Relaxed point defects in Bi2Se3O10 (C2/c)

Each is one defect in a periodic cell, named by the atoms that it adds and removes. Nearby atoms may have rearranged, and its site needn't be the most stable one. Unless it was free, the lattice is the bulk crystal's, which may come from another functional.

One Bi vacancy (Bi11O60Se18, charge +1), loosely relaxed in r2SCAN:
89
Lattice="-4.8414 3.7838 -7.4423 3.1583 -7.5676 -7.4482 -7.9997 -11.3514 0.0059" pbc="T T T"
O -5.226 -8.567 -13.396
Se -2.59 -4.548 -13.006
O -1.426 -3.481 -12.607
O -7.515 -13.137 -12.454
Bi -5.727 -10.349 -12.092
O -6.029 -5.998 -11.969
O -6.219 -12.993 -11.866
O -2.777 -5.539 -11.675
Se -8.856 -12.275 -11.469
O -7.981 -10.849 -11.034
O -6.438 -8.5 -11.01
Se -5.226 -7.182 -11.032
O 0.034 -6.855 -10.992
Se -5.533 -14.481 -10.855
O -3.744 -9.793 -10.787
O -3.712 -2.046 -10.762
Bi -0.974 -4.939 -10.115
O -8.737 -13.134 -10.041
Bi -8.876 -8.766 -9.95
O -5.346 -11.5 -9.747
O -5.422 -3.653 -9.707
O -5.457 -6.561 -9.478
O -6.209 -14.188 -9.365
Se -3.991 -10.614 -9.352
Se -4 -2.873 -9.36
O -10.244 -10.308 -9.16
O -2.05 -6.647 -9.245
O -2.677 -11.513 -8.906
O -10.6 -7.337 -8.892
O -2.789 -3.925 -8.924
Bi -7.045 -5.16 -8.733
Bi 0.792 -8.657 -8.491
Bi -7.286 -12.337 -8.34
O -7.596 -9.702 -8.269
O -7.862 -7.222 -8.218
O 0.269 -5.371 -8.247
O -4.275 -9.64 -8.055
O -3.783 -16.343 -8.017
O -4.154 -1.919 -8.017
Se -2.719 -7.049 -7.722
O -0.065 -10.538 -7.64
Se -2.822 0.584 -7.633
O -9.107 -4.77 -7.483
O -8.102 -14.219 -7.407
Se -6.901 -8.398 -7.366
O -1.579 -8.361 -7.407
Se -7.059 -15.614 -7.158
O -9.572 -11.984 -7.221
Se -7.229 -0.656 -7.179
O -5.417 -13.015 -6.952
O -5.456 2.102 -6.915
O -5.649 -5.676 -6.787
O -10.26 -9.543 -6.584
O -2.123 -5.866 -6.65
O -2.79 -14.289 -6.529
Bi -2.367 -10.206 -6.387
Bi -2.364 -2.57 -6.345
O 0.8 -7.613 -6.007
O -6.879 -3.443 -6.019
O -6.902 -11.181 -5.94
O -7.706 -8.441 -5.865
O 0.272 -4.682 -5.645
Se -5.753 -4.564 -5.562
Se -5.602 -12.153 -5.546
O -3.471 -8.455 -5.542
O -3.654 -0.989 -5.467
O -4.263 -3.878 -5.262
O -4.249 -11.28 -5.16
Bi -8.892 -10.054 -4.941
Bi -0.88 -6.369 -4.828
O -1.09 -1.934 -4.555
O -5.882 -13.08 -4.211
Se -4.284 -8.087 -4.085
O -6.106 -5.278 -4.11
O -9.706 -8.183 -3.907
Se -4.25 -0.591 -3.921
O -1.728 -4.408 -3.802
O -3.284 -6.698 -3.678
Se -0.503 -3.137 -3.493
O -6.959 -9.432 -3.255
O -3.699 -9.244 -2.989
Bi -3.941 -4.719 -2.861
O -3.648 -1.822 -2.891
O -1.002 -2.61 -1.961
Se -7.004 -10.125 -1.765
O -5.506 -6.833 -1.814
O -8.482 -10.731 -1.475
O -2.887 -5.472 -0.98
Se -5.553 -7.614 -0.387

One Bi vacancy (Bi11O60Se18, charge -1), loosely relaxed in r2SCAN:
89
Lattice="-4.8414 3.7838 -7.4423 3.1583 -7.5676 -7.4482 -7.9997 -11.3514 0.0059" pbc="T T T"
O -4.462 -8.443 -13.162
Se -2.551 -4.476 -13.036
O -7.461 -13.106 -12.483
O -1.397 -3.445 -12.52
Bi -5.62 -10.165 -12.425
O -5.968 -5.816 -12.021
O -6.167 -12.993 -11.874
O -2.778 -5.513 -11.743
Se -8.783 -12.258 -11.468
O -6.488 -8.319 -11.347
O -7.95 -10.823 -11.074
O -0.073 -6.766 -11.114
Se -5.317 -7.04 -11.004
Se -5.525 -14.491 -10.866
O -3.783 -2.157 -10.738
O -3.839 -9.609 -10.604
Bi -0.991 -4.919 -10.137
O -8.666 -13.141 -10.047
Bi -8.932 -8.767 -9.971
O -5.262 -11.608 -9.649
O -5.485 -3.778 -9.633
O -5.854 -6.584 -9.464
O -6.175 -14.203 -9.36
Se -4.048 -10.556 -9.267
Se -4.083 -2.959 -9.322
O -10.118 -10.436 -9.2
O -10.822 -7.669 -9.168
O -2.05 -6.657 -9.249
O -2.836 -3.976 -8.894
O -2.63 -11.314 -8.844
Bi 0.773 -8.623 -8.574
Bi -7.303 -5.092 -8.538
Bi -7.251 -12.363 -8.363
O -7.52 -9.616 -8.316
O 0.328 -5.413 -8.296
O -7.568 -1.642 -8.279
O -4.354 -17.081 -8.06
O -8.088 -7.147 -8.005
O -4.217 -1.971 -8.004
O -4.392 -9.71 -7.884
Se -2.76 -7.071 -7.741
Se -2.546 -14.624 -7.626
O -0.039 -10.496 -7.557
Se -2.742 0.559 -7.65
O -8.067 -14.268 -7.437
O -1.664 -8.395 -7.401
Se -6.932 -8.298 -7.363
O -9.56 -12.066 -7.25
Se -7.035 -15.667 -7.162
O -9.184 -4.19 -7.189
Se -6.934 -0.466 -7.231
O -5.317 -13.021 -6.974
O -5.359 2.251 -6.979
O -5.585 -5.714 -6.78
O -10.134 -9.578 -6.651
O -2.158 -5.906 -6.654
O -2.227 -13.276 -6.563
Bi -2.411 -10.24 -6.329
Bi -2.369 -2.621 -6.34
O 0.861 -7.516 -6.038
O -6.704 -3.454 -6.046
O -7.005 -11.412 -5.907
O -7.562 -8.551 -5.806
O 0.226 -4.735 -5.682
Se -5.631 -4.602 -5.55
Se -5.597 -12.235 -5.542
O -3.571 -8.512 -5.48
O -3.653 -0.999 -5.503
O -4.142 -3.942 -5.239
O -4.381 -11.214 -5.094
Bi -8.817 -10.114 -4.841
Bi -0.915 -6.444 -4.816
O -1.134 -2.066 -4.539
O -5.786 -13.261 -4.265
O -6.044 -5.292 -4.102
Se -4.325 -8.099 -4.007
Se -4.312 -0.55 -3.992
O -9.704 -8.19 -3.914
O -1.654 -4.552 -3.764
O -3.256 -6.759 -3.636
Se -0.538 -3.236 -3.447
O -7.043 -9.502 -3.314
O -3.76 -9.267 -2.896
O -3.679 -1.71 -2.917
Bi -4.039 -4.884 -2.61
O -8.613 -11.314 -2.37
Se -7.258 -10.426 -1.924
O -1.197 -2.768 -1.941
O -5.275 -6.519 -1.751

One Bi vacancy (Bi11O60Se18, charge -3), loosely relaxed in r2SCAN:
89
Lattice="-4.8414 3.7838 -7.4423 3.1583 -7.5676 -7.4482 -7.9997 -11.3514 0.0059" pbc="T T T"
O -4.741 -8.647 -13.197
Se -2.466 -4.527 -13.041
O -8.111 -11.925 -12.763
O -1.263 -3.52 -12.593
Bi -6.035 -10.688 -12.489
O -5.997 -5.984 -12.024
O -5.837 -13.241 -11.858
O -2.696 -5.526 -11.729
Se -9.047 -11.934 -11.373
O -6.651 -8.459 -11.253
O -6.509 -15.834 -11.243
O -0.016 -6.761 -11.126
Se -5.453 -7.245 -10.977
Se -5.363 -14.481 -10.885
O -3.802 -2.087 -10.687
O -8.06 -10.698 -10.586
O -3.658 -9.567 -10.615
O -8.522 -13.198 -10.316
Bi -0.773 -4.834 -10.213
Bi -8.916 -8.725 -9.878
O -5.316 -11.412 -9.744
O -5.371 -3.915 -9.714
O -5.976 -6.678 -9.443
O -6.068 -14.154 -9.332
Se -4.008 -10.49 -9.32
Se -4.053 -2.997 -9.326
O -10.29 -10.331 -9.158
O -1.919 -6.62 -9.244
O -2.707 -11.431 -8.866
O -10.873 -7.658 -8.898
O -2.718 -3.901 -8.934
Bi -7.231 -12.42 -8.614
Bi 0.802 -8.706 -8.537
Bi -7.257 -5.063 -8.534
O 0.413 -5.41 -8.32
O -7.538 -1.751 -8.314
O -7.558 -9.464 -8.211
O -4.476 -16.982 -8.11
O -4.304 -2.094 -7.962
O -4.314 -9.644 -7.922
Se -2.667 -7.051 -7.783
O -8.079 -6.982 -7.778
Se -2.677 -14.635 -7.712
O -0.067 -10.602 -7.589
Se -2.824 0.555 -7.616
O -8.074 -14.289 -7.511
O -1.596 -8.385 -7.383
O -1.65 -0.766 -7.381
Se -6.973 -15.623 -7.213
Se -6.94 -8.192 -7.237
O -9.302 -4.187 -7.167
Se -7.047 -0.623 -7.116
O -5.327 -12.976 -7.001
O -5.344 2.152 -6.975
O -5.434 -5.624 -6.875
O -2.113 -5.878 -6.658
O -2.375 -13.324 -6.621
O -10.159 -9.64 -6.584
Bi -2.414 -10.285 -6.361
Bi -2.358 -2.617 -6.379
O 0.955 -7.533 -6.023
O -6.879 -3.651 -5.951
O -7.013 -11.356 -5.905
O -7.557 -8.503 -5.688
O 0.329 -4.738 -5.714
Se -5.602 -12.16 -5.59
Se -5.615 -4.629 -5.557
O -3.494 -8.504 -5.468
O -3.63 -0.993 -5.488
O -4.379 -11.123 -5.18
O -4.228 -3.788 -5.231
Bi -0.85 -6.42 -4.865
Bi -8.816 -10.095 -4.767
O -1.102 -2.052 -4.567
O -5.731 -13.165 -4.28
O -5.869 -5.481 -4.161
Se -4.267 -8.104 -4.005
Se -4.278 -0.533 -3.976
O -1.631 -4.54 -3.847
O -3.189 -6.769 -3.616
Se -0.509 -3.232 -3.487
O -6.93 -9.67 -3.302
O -3.732 -9.269 -2.874
O -3.641 -1.696 -2.906
Bi -4.015 -4.915 -2.588
O -8.623 -11.346 -2.318
O -1.167 -2.816 -1.97
Se -7.271 -10.447 -1.857
O -5.246 -6.564 -1.797

One Bi vacancy (Bi11O60Se18, charge -5), loosely relaxed in r2SCAN:
89
Lattice="-4.8414 3.7838 -7.4423 3.1583 -7.5676 -7.4482 -7.9997 -11.3514 0.0059" pbc="T T T"
O -8.705 -12.122 -12.978
O -4.502 -8.56 -12.994
Se -2.405 -4.599 -13.05
O -1.216 -3.636 -12.488
O -5.829 -13.277 -11.851
Bi -5.76 -10.353 -11.944
O -5.935 -5.903 -11.943
O -2.662 -5.709 -11.844
Se -9.311 -11.79 -11.501
O -6.519 -8.377 -11.125
O -0.016 -6.786 -11.098
O -8.208 -10.446 -11.049
Se -5.351 -7.053 -10.87
Se -5.402 -14.491 -10.84
O -3.774 -2.071 -10.705
O -3.819 -10.119 -10.633
O -8.626 -12.962 -10.382
Bi -0.73 -4.891 -10.164
Bi -8.944 -8.629 -10.007
O -5.903 -11.113 -9.771
O -5.406 -3.814 -9.705
O -6.233 -14.143 -9.35
Se -4.055 -11.189 -9.3
O -5.921 -6.556 -9.343
Se -4.051 -2.954 -9.335
O -10.192 -10.32 -9.165
O -1.998 -6.63 -9.248
O -10.88 -7.619 -8.891
O -2.759 -3.908 -8.935
O -2.143 -11.075 -8.788
Bi -7.355 -12.334 -8.692
Bi 0.893 -8.712 -8.529
Bi -7.391 -4.964 -8.474
O -4.481 -16.877 -8.264
O 0.438 -5.518 -8.327
O -7.72 -9.402 -8.241
O -7.487 -1.671 -8.168
O -4.27 -2.021 -7.984
O -4.286 -10.2 -7.89
Se -2.675 -7.139 -7.773
O -8.107 -6.921 -7.792
Se -2.583 -14.58 -7.605
O -0.213 -3.082 -7.555
Se -2.828 0.605 -7.647
O 0.185 -10.523 -7.37
O -1.556 -8.422 -7.412
Se -7.011 -8.173 -7.289
O -9.328 -4.325 -7.285
O -1.696 -0.72 -7.311
Se -7.014 -15.651 -7.233
O -5.209 2.23 -7.059
Se -6.872 -0.601 -6.978
O -5.423 -13.061 -6.934
O -2.137 -5.951 -6.651
O -5.492 -5.712 -6.741
O -2.181 -13.28 -6.568
Bi -2.404 -10.461 -6.609
O -10.227 -9.599 -6.566
Bi -2.388 -2.621 -6.388
O -6.9 -11.123 -6.024
O 1.022 -7.592 -6.009
O -6.87 -3.638 -5.983
O -7.64 -8.436 -5.724
O 0.386 -4.832 -5.726
Se -5.645 -12.121 -5.601
O -3.539 -8.625 -5.539
Se -5.636 -4.618 -5.505
O -3.686 -0.983 -5.48
O -4.225 -3.781 -5.272
O -4.277 -11.303 -5.144
Bi -8.793 -10.095 -4.837
Bi -0.877 -6.488 -4.848
O -1.068 -2.063 -4.625
O -6.013 -12.976 -4.228
Se -4.204 -8.136 -4.061
O -5.886 -5.361 -4.047
O -1.56 -4.551 -3.902
Se -4.265 -0.578 -3.93
O -9.663 -8.326 -3.765
O -3.084 -6.867 -3.671
Se -0.457 -3.242 -3.546
O -6.887 -9.724 -3.412
O -3.719 -9.307 -2.878
O -3.515 -1.726 -2.934
Bi -3.99 -4.822 -2.453
O -8.601 -11.341 -2.363
O -1.108 -2.83 -2.017
Se -7.256 -10.416 -1.931
O -5.208 -6.47 -1.745

One Bi vacancy (Bi11O60Se18, charge -2, atomic moments summing to 0.9 μB), loosely relaxed in r2SCAN:
89
Lattice="-4.8414 3.7838 -7.4423 3.1583 -7.5676 -7.4482 -7.9997 -11.3514 0.0059" pbc="T T T"
O -4.63 -8.564 -13.201
Se -2.501 -4.516 -13.037
O -7.948 -12.259 -12.758
Bi -5.778 -10.36 -12.456
O -1.314 -3.517 -12.534
O -5.977 -5.915 -12.027
O -5.983 -13.259 -11.935
O -2.739 -5.553 -11.75
Se -8.924 -12.01 -11.42
O -6.556 -15.86 -11.27
O -6.542 -8.408 -11.297
O -0.048 -6.792 -11.087
Se -5.368 -7.149 -10.994
Se -5.521 -14.496 -10.91
O -7.988 -10.702 -10.722
O -3.784 -9.652 -10.682
O -3.802 -2.081 -10.678
O -8.495 -13.207 -10.269
Bi -0.897 -4.893 -10.175
Bi -8.906 -8.758 -9.914
O -5.302 -11.528 -9.683
O -5.405 -3.873 -9.7
O -5.906 -6.646 -9.458
O -6.156 -14.189 -9.361
Se -4.041 -10.524 -9.314
Se -4.072 -2.975 -9.311
O -10.23 -10.363 -9.181
O -2.027 -6.631 -9.24
O -10.843 -7.635 -9.023
O -2.673 -11.352 -8.854
O -2.757 -3.911 -8.915
Bi 0.81 -8.672 -8.563
Bi -7.252 -12.384 -8.513
Bi -7.246 -5.075 -8.528
O 0.357 -5.417 -8.305
O -7.526 -1.704 -8.316
O -7.543 -9.525 -8.239
O -4.491 -17.071 -8.052
O -4.349 -9.623 -7.956
O -8.064 -7.044 -7.853
O -4.304 -2.075 -7.944
Se -2.721 -7.052 -7.742
Se -2.598 -14.655 -7.638
O -0.043 -10.566 -7.586
Se -2.799 0.536 -7.641
O -8.059 -14.277 -7.472
O -1.625 -8.373 -7.377
O -1.627 -0.78 -7.382
Se -6.946 -8.242 -7.255
Se -6.998 -15.65 -7.198
O -9.16 -4.105 -7.17
Se -6.982 -0.556 -7.186
O -5.309 -12.954 -7.032
O -5.346 2.2 -6.988
O -5.458 -5.659 -6.829
O -10.155 -9.658 -6.602
O -2.131 -5.874 -6.647
O -2.367 -13.32 -6.537
Bi -2.342 -2.642 -6.362
Bi -2.421 -10.24 -6.349
O 0.921 -7.527 -6.02
O -6.769 -3.553 -5.994
O -7.023 -11.399 -5.899
O -7.602 -8.533 -5.718
O 0.297 -4.736 -5.699
Se -5.588 -12.179 -5.596
O -3.517 -8.49 -5.459
Se -5.596 -4.615 -5.545
O -3.595 -0.998 -5.488
O -4.399 -11.113 -5.169
O -4.166 -3.855 -5.201
Bi -8.824 -10.147 -4.779
Bi -0.872 -6.422 -4.844
O -1.106 -2.057 -4.554
O -5.699 -13.219 -4.315
O -5.944 -5.408 -4.133
Se -4.292 -8.105 -3.987
Se -4.283 -0.57 -3.985
O -1.635 -4.538 -3.818
O -3.233 -6.763 -3.602
Se -0.51 -3.237 -3.473
O -7.023 -9.559 -3.279
O -3.733 -9.267 -2.868
O -3.663 -1.731 -2.904
Bi -4.048 -4.897 -2.592
O -8.612 -11.365 -2.362
O -1.16 -2.801 -1.955
Se -7.287 -10.44 -1.873
O -5.309 -6.506 -1.743

One Bi vacancy (Bi11O60Se18, charge -4, atomic moments summing to 0.8 μB), loosely relaxed in r2SCAN:
89
Lattice="-4.8414 3.7838 -7.4423 3.1583 -7.5676 -7.4482 -7.9997 -11.3514 0.0059" pbc="T T T"
O -4.571 -8.542 -13.059
Se -2.436 -4.603 -13.05
O -8.586 -12.144 -12.947
O -1.23 -3.643 -12.521
Bi -5.804 -10.317 -12.112
O -5.945 -5.911 -11.98
O -5.865 -13.291 -11.868
O -2.691 -5.681 -11.813
Se -9.234 -11.849 -11.478
O -6.518 -8.381 -11.168
O -0.023 -6.806 -11.107
O -8.115 -10.533 -10.954
Se -5.402 -14.5 -10.872
Se -5.336 -7.079 -10.909
O -3.783 -2.087 -10.715
O -3.797 -9.86 -10.615
O -8.601 -13.05 -10.362
Bi -0.74 -4.887 -10.2
Bi -8.942 -8.689 -9.968
O -5.756 -11.189 -9.756
O -5.424 -3.82 -9.706
O -5.881 -6.564 -9.387
O -6.175 -14.157 -9.347
Se -4.032 -10.861 -9.278
Se -4.058 -2.973 -9.343
O -10.197 -10.352 -9.169
O -1.97 -6.642 -9.247
O -2.767 -3.933 -8.953
O -10.876 -7.652 -8.912
O -2.27 -11.143 -8.764
Bi -7.342 -12.4 -8.671
Bi 0.873 -8.704 -8.552
Bi -7.351 -5.005 -8.463
O 0.434 -5.483 -8.334
O -4.462 -16.913 -8.239
O -7.667 -9.464 -8.245
O -7.505 -1.716 -8.196
O -4.266 -2.043 -7.986
O -4.285 -9.914 -7.885
O -8.086 -6.987 -7.857
Se -2.676 -7.088 -7.771
Se -2.589 -14.662 -7.598
Se -2.822 0.572 -7.643
O 0.093 -10.56 -7.483
O -0.159 -3.031 -7.544
O -1.574 -8.39 -7.374
Se -6.989 -8.216 -7.288
O -9.294 -4.354 -7.276
O -1.68 -0.748 -7.321
Se -6.987 -15.643 -7.242
O -5.36 -13.012 -6.976
Se -6.921 -0.595 -7.046
O -5.27 2.183 -7.043
O -2.125 -5.9 -6.661
O -5.555 -5.726 -6.695
O -10.217 -9.624 -6.578
O -2.204 -13.369 -6.52
Bi -2.405 -10.321 -6.447
Bi -2.388 -2.634 -6.383
O -6.91 -11.168 -6.008
O 0.996 -7.586 -6.013
O -6.851 -3.582 -5.956
O -7.644 -8.46 -5.737
O 0.386 -4.803 -5.732
Se -5.619 -12.125 -5.611
O -3.524 -8.559 -5.49
Se -5.657 -4.607 -5.475
O -3.692 -1.015 -5.484
O -4.285 -11.251 -5.151
O -4.213 -3.832 -5.246
Bi -0.848 -6.446 -4.864
Bi -8.807 -10.114 -4.824
O -1.081 -2.053 -4.615
O -5.932 -13.033 -4.259
Se -4.244 -8.113 -4.012
O -5.944 -5.311 -4
O -1.575 -4.539 -3.891
Se -4.284 -0.586 -3.944
O -9.675 -8.34 -3.769
O -3.164 -6.807 -3.638
Se -0.466 -3.231 -3.538
O -6.891 -9.727 -3.404
O -3.716 -9.28 -2.864
O -3.576 -1.742 -2.919
Bi -4.004 -4.874 -2.487
O -8.605 -11.346 -2.365
O -1.113 -2.816 -2.011
Se -7.252 -10.435 -1.928
O -5.246 -6.483 -1.716

One Se vacancy (Bi12O60Se17, charge +2), loosely relaxed in r2SCAN:
89
Lattice="-4.8414 3.7838 -7.4423 3.1583 -7.5676 -7.4482 -7.9997 -11.3514 0.0059" pbc="T T T"
O -4.61 -8.472 -13.123
Se -2.494 -4.586 -13.025
O -8.508 -12.257 -12.894
O -1.21 -3.652 -12.534
Bi -5.642 -10.239 -12.286
O -6.005 -13.303 -12.003
O -5.957 -5.835 -12.008
O -2.76 -5.521 -11.683
Se -9.191 -11.795 -11.412
O -6.51 -8.343 -11.227
O 0.005 -6.711 -11.085
Se -5.418 -14.486 -10.939
O -7.976 -10.651 -10.878
Se -5.349 -7.033 -10.944
O -3.771 -9.76 -10.744
O -3.801 -2.139 -10.725
O -8.779 -13.072 -10.321
Bi -0.969 -4.901 -10.021
Bi -8.582 -8.628 -9.773
O -5.264 -11.585 -9.586
O -5.537 -3.723 -9.649
O -6.218 -14.167 -9.466
O -5.936 -6.576 -9.411
Se -3.964 -10.601 -9.327
Se -4.117 -2.937 -9.308
O -10.019 -10.253 -9.162
O -1.991 -6.68 -9.186
O -10.659 -7.506 -8.978
O -2.606 -11.47 -8.905
O -2.898 -3.985 -8.886
Bi -7.441 -12.452 -8.72
Bi 0.804 -8.672 -8.562
Bi -7.259 -5.01 -8.555
O 0.464 -5.47 -8.316
O -7.579 -1.645 -8.253
O -7.327 -9.506 -8.196
O -4.169 -9.612 -8.017
O -4.229 -1.941 -7.99
O -4.424 -17.374 -7.785
Se -2.662 -14.642 -7.77
O -8.032 -7.09 -7.75
Se -2.74 -7.013 -7.683
Se -2.685 0.614 -7.673
O -0.167 -2.977 -7.649
O -0.076 -10.481 -7.495
O -9.532 -12.036 -7.321
O -9.661 -4.66 -7.344
Se -7.019 -15.619 -7.227
O -1.589 -8.298 -7.217
Se -7 -0.501 -7.153
Se -6.809 -8.221 -7.137
O -5.323 2.117 -6.95
O -5.491 -5.582 -6.881
O -2.11 -13.489 -6.651
O -10.106 -9.544 -6.58
O -2.158 -5.807 -6.641
Bi -2.29 -10.193 -6.405
Bi -2.411 -2.614 -6.37
Bi -10.55 -6.451 -6.282
O -6.637 -12.415 -5.997
O 1.03 -7.475 -6.028
O -6.941 -3.612 -6.042
O -4.863 -13.071 -5.653
O 0.307 -4.689 -5.73
O -7.482 -8.637 -5.65
Se -5.665 -4.573 -5.577
O -6.406 -11.312 -5.492
O -3.81 -8.799 -5.498
O -3.518 -0.886 -5.503
O -4.295 -3.699 -5.254
O -4.515 -12.013 -5.122
Bi -0.841 -6.429 -4.861
Bi -8.98 -10.112 -4.71
O -1.115 -2.071 -4.553
O -5.946 -5.39 -4.165
O -9.708 -8.217 -3.974
Se -4.315 -8.221 -3.978
Se -4.242 -0.506 -4.005
O -1.647 -4.573 -3.844
O -3.184 -6.89 -3.748
Se -0.567 -3.249 -3.449
O -7.151 -9.402 -3.039
O -3.66 -9.395 -2.909
O -3.655 -1.666 -2.923
Bi -3.967 -4.984 -2.686
O -8.455 -11.523 -2.305
O -1.302 -2.864 -1.955
Se -7.241 -10.501 -1.807
O -5.02 -6.719 -1.786

One Se vacancy (Bi12O60Se17, charge +4), loosely relaxed in r2SCAN:
89
Lattice="-4.8414 3.7838 -7.4423 3.1583 -7.5676 -7.4482 -7.9997 -11.3514 0.0059" pbc="T T T"
O -4.595 -8.519 -13.117
Se -2.494 -4.609 -12.993
O -8.482 -12.276 -12.934
O -1.179 -3.714 -12.523
Bi -5.629 -10.362 -12.224
O -5.973 -13.243 -11.987
O -6.081 -5.895 -11.982
O -2.781 -5.527 -11.647
Se -9.184 -11.779 -11.474
O -6.466 -8.447 -11.235
O 0.028 -6.69 -11.098
O -7.96 -10.615 -10.98
Se -5.399 -14.421 -10.902
O -3.64 -9.874 -10.865
Se -5.41 -7.078 -10.929
O -3.867 -2.088 -10.677
O -8.754 -13.039 -10.366
Bi -0.951 -4.843 -10.01
Bi -8.517 -8.664 -9.793
O -5.51 -3.84 -9.662
O -5.332 -11.402 -9.618
O -6.186 -14.095 -9.429
Se -3.896 -10.618 -9.404
O -6.118 -6.711 -9.421
Se -4.158 -2.958 -9.299
O -1.934 -6.631 -9.154
O -9.851 -10.341 -9.143
O -10.7 -7.643 -8.998
O -2.667 -11.641 -8.942
O -2.853 -3.915 -8.883
Bi -7.494 -12.437 -8.706
Bi 0.81 -8.567 -8.487
Bi -7.279 -5.038 -8.495
O 0.491 -5.439 -8.3
O -7.611 -1.639 -8.275
O -7.272 -9.478 -8.192
O -3.941 -9.525 -8.146
O -4.324 -2.025 -7.936
O -4.393 -17.432 -7.758
Se -2.567 -14.713 -7.818
Se -10.65 -10.743 -7.686
Se -2.721 -6.868 -7.655
O -8.023 -7.076 -7.578
O -0.159 -2.965 -7.618
O -0.181 -10.454 -7.439
O -9.623 -4.765 -7.402
O -9.604 -12.106 -7.323
Se -6.982 -15.59 -7.212
Se -7.107 -0.493 -7.158
Se -6.776 -8.225 -7.095
O -1.592 -8.122 -7.06
O -5.423 -5.571 -6.939
O -5.393 2.085 -6.936
O -1.95 -13.585 -6.712
O -10.039 -9.585 -6.575
O -2.129 -5.638 -6.645
Bi -2.298 -10.093 -6.459
Bi -2.48 -2.685 -6.433
Bi -10.518 -6.496 -6.248
O -6.973 -3.692 -6.084
O -3.858 -12.083 -5.995
O -6.319 -11.822 -5.992
O 1.052 -7.458 -6.004
O 0.363 -4.66 -5.698
O -7.353 -8.78 -5.606
Se -5.665 -4.606 -5.614
O -3.963 -8.955 -5.507
O -3.604 -0.912 -5.496
O -7.282 -11.99 -5.219
O -4.795 -11.967 -5.18
O -4.325 -3.712 -5.222
Bi -0.791 -6.382 -4.887
Bi -8.946 -10.069 -4.665
O -1.324 -2.051 -4.497
O -5.943 -5.466 -4.221
Se -4.345 -8.269 -3.991
O -9.681 -8.139 -3.98
Se -4.216 -0.481 -3.986
O -3.24 -6.923 -3.898
O -1.699 -4.578 -3.819
Se -0.715 -3.203 -3.402
O -7.164 -9.48 -3.026
O -3.715 -9.4 -2.896
O -3.687 -1.639 -2.879
Bi -4.007 -5.013 -2.781
O -8.519 -11.545 -2.261
O -1.487 -2.856 -1.917
Se -7.244 -10.571 -1.778
O -4.883 -6.829 -1.825

One Se vacancy (Bi12O60Se17, charge -2), loosely relaxed in r2SCAN:
89
Lattice="-4.8414 3.7838 -7.4423 3.1583 -7.5676 -7.4482 -7.9997 -11.3514 0.0059" pbc="T T T"
O -7.065 -9.759 -13.768
O -8.463 -12.056 -13.691
Se -2.419 -4.47 -13.224
O -4.693 -8.424 -13.08
O -9.142 -14.844 -12.757
O -6.173 -13.36 -12.157
Bi -5.737 -10.295 -11.875
O -5.906 -5.769 -11.914
O -2.732 -5.385 -11.903
O -6.444 -8.269 -11.154
Se -5.532 -14.478 -11.001
O -3.64 -2.417 -11.008
Se -5.27 -6.973 -10.891
O -7.638 -10.717 -10.798
O -3.812 -9.513 -10.419
Bi -8.727 -8.945 -10.207
Bi -0.776 -4.424 -10.071
O -9.147 -13.697 -9.657
O -5.132 -11.617 -9.703
O -5.523 -3.546 -9.653
O -6.435 -14.09 -9.627
Se -3.957 -3.024 -9.503
O -5.829 -6.48 -9.36
Se -3.937 -10.611 -9.177
O -1.61 -6.68 -9.192
O -9.844 -10.604 -9.14
O -2.984 -4.303 -9.069
Bi -7.75 -12.312 -8.975
O -10.708 -7.805 -9.013
O -2.501 -11.372 -8.837
O -3.308 -14.404 -8.706
Bi 0.602 -8.654 -8.696
Bi -7.201 -4.906 -8.56
O -7.497 -9.301 -8.252
O -3.886 -1.896 -8.294
O 0.367 -5.021 -8.248
Se -2.584 -6.972 -7.851
O -4.294 -9.827 -7.755
Se -10.694 -10.696 -7.655
O -8.042 -6.799 -7.629
O -9.442 -4.549 -7.464
O -0.07 -10.409 -7.437
O -1.609 -8.338 -7.277
Se -2.756 -14.816 -7.247
Se -6.915 -8.093 -7.225
O -7.932 -13.984 -7.115
Se -7.11 -0.498 -7.091
O -5.26 2.23 -7.141
Se -6.96 -15.38 -7.023
O -9.598 -11.895 -6.976
O -5.097 -13.007 -6.948
O -5.461 -5.592 -6.843
O -10.142 -9.419 -6.669
O -2.082 -5.823 -6.689
Bi -10.442 -6.513 -6.575
Bi -2.344 -2.6 -6.461
O 1.09 -7.347 -6.259
Bi -2.419 -10.172 -6.219
O -6.834 -11.241 -5.952
O -6.709 -3.487 -5.872
O -7.588 -8.461 -5.697
Se -5.524 -12.189 -5.611
O 0.265 -4.656 -5.607
O -3.873 -1.204 -5.59
Se -5.559 -4.606 -5.521
O -3.496 -8.391 -5.306
O -4.052 -3.95 -5.207
O -4.252 -11.238 -5.042
Bi -0.708 -6.51 -5.003
Bi -8.774 -10.206 -4.927
O -1.315 -2.191 -4.513
O -5.797 -13.166 -4.284
O -5.858 -5.409 -4.099
Se -4.266 -0.524 -4.067
O -9.668 -8.305 -3.96
Se -4.345 -8.176 -3.833
O -1.606 -4.741 -3.761
O -2.971 0.55 -3.8
Se -0.652 -3.303 -3.426
O -7.003 -9.743 -3.276
O -3.411 -6.856 -3.167
O -3.844 -1.795 -2.935
O -3.695 -9.384 -2.817
Bi -3.776 -4.67 -2.742
O -0.467 -0.409 -2.508
Se -7.237 -10.768 -1.995
O -1.563 -2.991 -1.997
O -2.995 -5.387 -0.76
O -7.617 -9.942 -0.619
